Relaxed structures: FrMnBr3

Films of FrMnBr3 with (10-10) faces were cut to different thicknesses. Each has the bulk's composition, and bare surfaces. Indices refer to the conventional cell of the ordered crystal (P63/mmc). The in-plane lattice was held at the bulk's, and all atoms relaxed.

The (10-10) surface of FrMnBr3 (P63/mmc), 6.6 Å film, spin-polarized, not the ground state, relaxed in HSE06:
10
Lattice="7.8681 0 0 0 6.6223 0 0 0 17.4007" pbc="T T F"
Br 3.934 1.656 6.609
Fr 0 1.656 6.739
Br 2.068 4.967 7.592
Br 5.8 4.967 7.592
Mn 3.934 0 8.7
Mn 3.934 3.311 8.7
Br 2.068 1.656 9.809
Br 5.8 1.656 9.809
Fr 0 4.967 10.662
Br 3.934 4.967 10.792

The (10-10) surface of FrMnBr3 (P63/mmc), 6.6 Å film, spin-polarized, not the ground state, relaxed in PBEsol:
10
Lattice="7.6222 0 0 0 6.4132 0 0 0 17.4007" pbc="T T F"
Br 3.811 1.603 6.628
Fr 0 1.603 6.776
Br 1.972 4.81 7.592
Br 5.65 4.81 7.592
Mn 3.811 0 8.7
Mn 3.811 3.207 8.7
Br 1.972 1.603 9.809
Br 5.65 1.603 9.809
Fr 0 4.81 10.624
Br 3.811 4.81 10.773

The (10-10) surface of FrMnBr3 (P63/mmc), 6.6 Å film, spin-polarized, not the ground state, relaxed in r2SCAN:
10
Lattice="7.7785 0 0 0 6.5419 0 0 0 17.4007" pbc="T T F"
Br 3.889 1.635 6.604
Fr 0 1.635 6.723
Br 2.025 4.906 7.586
Br 5.753 4.906 7.586
Mn 3.889 0 8.7
Mn 3.889 3.271 8.7
Br 2.025 1.635 9.815
Br 5.753 1.635 9.815
Fr 0 4.906 10.678
Br 3.889 4.906 10.797

The (10-10) surface of FrMnBr3 (P63/mmc), 13.2 Å film, spin-polarized, not the ground state, relaxed in HSE06:
20
Lattice="7.8681 0 0 0 6.6223 0 0 0 24.0018" pbc="T T F"
Br 3.934 1.656 6.455
Fr 0 1.656 6.651
Br 2.053 4.967 7.508
Br 5.815 4.967 7.508
Mn 3.934 3.322 8.538
Mn 3.934 6.611 8.538
Br 2.099 1.656 9.68
Br 5.769 1.656 9.68
Br 3.934 4.967 10.685
Fr 0 4.967 10.877
Fr 3.934 1.656 13.124
Br 0 1.656 13.316
Br 1.835 4.967 14.322
Br 6.033 4.967 14.322
Mn 0 0.011 15.463
Mn 0 3.3 15.463
Br 1.881 1.656 16.494
Br 5.988 1.656 16.494
Fr 3.934 4.967 17.351
Br 0 4.967 17.546

The (10-10) surface of FrMnBr3 (P63/mmc), 13.2 Å film, spin-polarized, not the ground state, relaxed in PBEsol:
20
Lattice="7.6222 0 0 0 6.4132 0 0 0 24.0018" pbc="T T F"
Br 3.811 1.603 6.578
Fr 0 1.603 6.776
Br 1.954 4.81 7.614
Br 5.668 4.81 7.614
Mn 3.811 3.217 8.644
Mn 3.811 6.403 8.644
Br 1.997 1.603 9.775
Br 5.626 1.603 9.775
Br 3.811 4.81 10.77
Fr 0 4.81 10.905
Fr 3.811 1.603 13.097
Br 0 1.603 13.232
Br 1.814 4.81 14.226
Br 5.808 4.81 14.226
Mn 0 0.011 15.358
Mn 0 3.196 15.358
Br 1.857 1.603 16.388
Br 5.765 1.603 16.388
Fr 3.811 4.81 17.225
Br 0 4.81 17.424

The (10-10) surface of FrMnBr3 (P63/mmc), 13.2 Å film, spin-polarized, not the ground state, relaxed in r2SCAN:
20
Lattice="7.7785 0 0 0 6.5419 0 0 0 24.0018" pbc="T T F"
Br 3.889 1.635 6.494
Fr 0 1.635 6.666
Br 2.011 4.906 7.542
Br 5.767 4.906 7.542
Mn 3.889 3.281 8.584
Mn 3.889 6.532 8.584
Br 2.05 1.635 9.723
Br 5.729 1.635 9.723
Br 3.889 4.906 10.733
Fr 0 4.906 10.883
Fr 3.889 1.635 13.118
Br 0 1.635 13.269
Br 1.839 4.906 14.279
Br 5.939 4.906 14.279
Mn 0 0.01 15.418
Mn 0 3.261 15.418
Br 1.878 1.635 16.459
Br 5.9 1.635 16.459
Fr 3.889 4.906 17.336
Br 0 4.906 17.508

The (10-10) surface of FrMnBr3 (P63/mmc), 19.8 Å film, spin-polarized, not the ground state, relaxed in HSE06:
30
Lattice="7.8681 0 0 0 6.6223 0 0 0 30.6028" pbc="T T F"
Br 3.934 1.656 6.361
Fr 0 1.656 6.559
Br 2.054 4.967 7.414
Br 5.814 4.967 7.414
Mn 3.934 3.322 8.445
Mn 3.934 6.611 8.445
Br 2.1 1.656 9.585
Br 5.768 1.656 9.585
Br 3.934 4.967 10.592
Fr 0 4.967 10.777
Fr 3.934 1.656 13.037
Br 0 1.656 13.167
Br 1.85 4.967 14.233
Br 6.018 4.967 14.233
Mn 0 0 15.301
Mn 0 3.311 15.301
Br 1.85 1.656 16.37
Br 6.018 1.656 16.37
Br 0 4.967 17.436
Fr 3.934 4.967 17.566
Fr 0 1.656 19.826
Br 3.934 1.656 20.011
Br 2.1 4.967 21.018
Br 5.768 4.967 21.018
Mn 3.934 0.011 22.158
Mn 3.934 3.3 22.158
Br 2.054 1.656 23.189
Br 5.814 1.656 23.189
Fr 0 4.967 24.044
Br 3.934 4.967 24.242

The (10-10) surface of FrMnBr3 (P63/mmc), 19.8 Å film, spin-polarized, not the ground state, relaxed in PBEsol:
30
Lattice="7.6222 0 0 0 6.4132 0 0 0 30.6028" pbc="T T F"
Br 3.811 1.603 6.575
Fr 0 1.603 6.774
Br 1.953 4.81 7.612
Br 5.669 4.81 7.612
Mn 3.811 3.217 8.642
Mn 3.811 6.403 8.642
Br 1.997 1.603 9.773
Br 5.625 1.603 9.773
Br 3.811 4.81 10.768
Fr 0 4.81 10.903
Fr 3.811 1.603 13.1
Br 0 1.603 13.186
Br 1.833 4.81 14.242
Br 5.789 4.81 14.242
Mn 0 0 15.301
Mn 0 3.207 15.301
Br 1.833 1.603 16.361
Br 5.789 1.603 16.361
Br 0 4.81 17.417
Fr 3.811 4.81 17.503
Fr 0 1.603 19.699
Br 3.811 1.603 19.834
Br 1.997 4.81 20.83
Br 5.625 4.81 20.83
Mn 3.811 0.011 21.961
Mn 3.811 3.196 21.961
Br 1.953 1.603 22.99
Br 5.669 1.603 22.99
Fr 0 4.81 23.828
Br 3.811 4.81 24.028

The (10-10) surface of FrMnBr3 (P63/mmc), 19.8 Å film, spin-polarized, not the ground state, relaxed in r2SCAN:
30
Lattice="7.7785 0 0 0 6.5419 0 0 0 30.6028" pbc="T T F"
Br 3.889 1.635 6.425
Fr 0 1.635 6.599
Br 2.011 4.906 7.476
Br 5.767 4.906 7.476
Mn 3.889 3.28 8.516
Mn 3.889 6.533 8.516
Br 2.05 1.635 9.655
Br 5.728 1.635 9.655
Br 3.889 4.906 10.667
Fr 0 4.906 10.818
Fr 3.889 1.635 13.06
Br 0 1.635 13.163
Br 1.853 4.906 14.231
Br 5.925 4.906 14.231
Mn 0 0 15.301
Mn 0 3.271 15.301
Br 1.853 1.635 16.372
Br 5.925 1.635 16.372
Br 0 4.906 17.44
Fr 3.889 4.906 17.542
Fr 0 1.635 19.785
Br 3.889 1.635 19.936
Br 2.05 4.906 20.948
Br 5.728 4.906 20.948
Mn 3.889 0.009 22.086
Mn 3.889 3.262 22.086
Br 2.011 1.635 23.127
Br 5.767 1.635 23.127
Fr 0 4.906 24.004
Br 3.889 4.906 24.178
